Relaxed crystal structures

TlPd2Se3 (P-3m1), relaxed in r2SCAN:
{"group": "P-3m1", "cell": {"a": 7.414, "c": 5.957}, "sites": [["Pd", "1a", 0, 0, 0], ["Pd", "3e", 0.5, 0, 0], ["Se", "6i", 0.1694, 0.8306, 0.2147], ["Tl", "2d", "2/3", "1/3", 0.3551]]}

Tl2Pd5Se6 (P-3m1), relaxed in r2SCAN:
{"group": "P-3m1", "cell": {"a": 7.42, "c": 5.856}, "sites": [["Pd", "1a", 0, 0, 0], ["Pd", "3e", 0.5, 0, 0], ["Pd", "1b", 0, 0, 0.5], ["Se", "6i", 0.1693, 0.8307, 0.2288], ["Tl", "2d", "2/3", "1/3", 0.3506]]}

Tl2Pd5Se6 (R-3m), relaxed in r2SCAN:
{"group": "R-3m", "cell": {"a": 7.447, "c": 18.183}, "sites": [["Pd", "3a", 0, 0, 0], ["Pd", "9e", 0.5, 0, 0], ["Pd", "3b", 0, 0, 0.5], ["Se", "18h", 0.1772, 0.8228, 0.0725], ["Tl", "6c", 0, 0, 0.2133]]}

Tl2Pd5Se4S2 (C2/m), relaxed in r2SCAN:
{"group": "C2/m", "cell": {"a": 12.562, "b": 7.331, "c": 5.896, "beta": 91.01}, "sites": [["Pd", "2a", 0, 0, 0], ["Pd", "2b", 0, 0.5, 0], ["Pd", "4e", 0.25, 0.25, 0], ["Pd", "2c", 0, 0, 0.5], ["S", "4i", 0.1711, 0, 0.1955], ["Se", "8j", 0.9178, 0.2544, 0.2373], ["Tl", "4i", 0.6722, 0, 0.3601]]}

Tl2Pd5Te2Se4 (C2/m), relaxed in r2SCAN:
{"group": "C2/m", "cell": {"a": 13.379, "b": 7.493, "c": 5.897, "beta": 90.76}, "sites": [["Pd", "2a", 0, 0, 0], ["Pd", "2b", 0, 0.5, 0], ["Pd", "4e", 0.25, 0.25, 0], ["Pd", "2c", 0, 0, 0.5], ["Te", "4i", 0.1739, 0, 0.2646], ["Se", "8j", 0.9147, 0.2522, 0.2135], ["Tl", "4i", 0.6586, 0, 0.3343]]}

Pb2Pd5Se6 (R-3m), relaxed in r2SCAN:
{"group": "R-3m", "cell": {"a": 7.415, "c": 17.671}, "sites": [["Pd", "3a", 0, 0, 0], ["Pd", "9e", 0.5, 0, 0], ["Pd", "3b", 0, 0, 0.5], ["Se", "18h", 0.1731, 0.8269, 0.0774], ["Pb", "6c", 0, 0, 0.2135]]}

K2Pd5Se6 (P-3m1), relaxed in r2SCAN:
{"group": "P-3m1", "cell": {"a": 7.326, "c": 6.281}, "sites": [["Pd", "1a", 0, 0, 0], ["Pd", "3e", 0.5, 0, 0], ["Pd", "1b", 0, 0, 0.5], ["Se", "6i", 0.1681, 0.8319, 0.2144], ["K", "2d", "2/3", "1/3", 0.3871]]}

K2Pd5Se6 (R-3m), relaxed in r2SCAN:
{"group": "R-3m", "cell": {"a": 7.438, "c": 18.694}, "sites": [["Pd", "3a", 0, 0, 0], ["Pd", "9e", 0.5, 0, 0], ["Pd", "3b", 0, 0, 0.5], ["Se", "18h", 0.1788, 0.8212, 0.0702], ["K", "6c", 0, 0, 0.1991]]}

Cs2Pd5Se6 (R-3m), relaxed in r2SCAN:
{"group": "R-3m", "cell": {"a": 7.496, "c": 19.57}, "sites": [["Pd", "3a", 0, 0, 0], ["Pd", "9e", 0.5, 0, 0], ["Pd", "3b", 0, 0, 0.5], ["Se", "18h", 0.1806, 0.8194, 0.0664], ["Cs", "6c", 0, 0, 0.2]]}

Tl2Pd5Se6 (P-3m1), relaxed in PBEsol:
{"group": "P-3m1", "cell": {"a": 7.392, "c": 5.636}, "sites": [["Pd", "1a", 0, 0, 0], ["Pd", "3e", 0.5, 0, 0], ["Pd", "1b", 0, 0, 0.5], ["Se", "6i", 0.1701, 0.8299, 0.2348], ["Tl", "2d", "2/3", "1/3", 0.3492]]}

Tl2Pd5Se6 (R-3m), relaxed in PBEsol:
{"group": "R-3m", "cell": {"a": 7.37, "c": 17.882}, "sites": [["Pd", "3a", 0, 0, 0], ["Pd", "9e", 0.5, 0, 0], ["Pd", "3b", 0, 0, 0.5], ["Se", "18h", 0.1766, 0.8234, 0.0732], ["Tl", "6c", 0, 0, 0.2142]]}
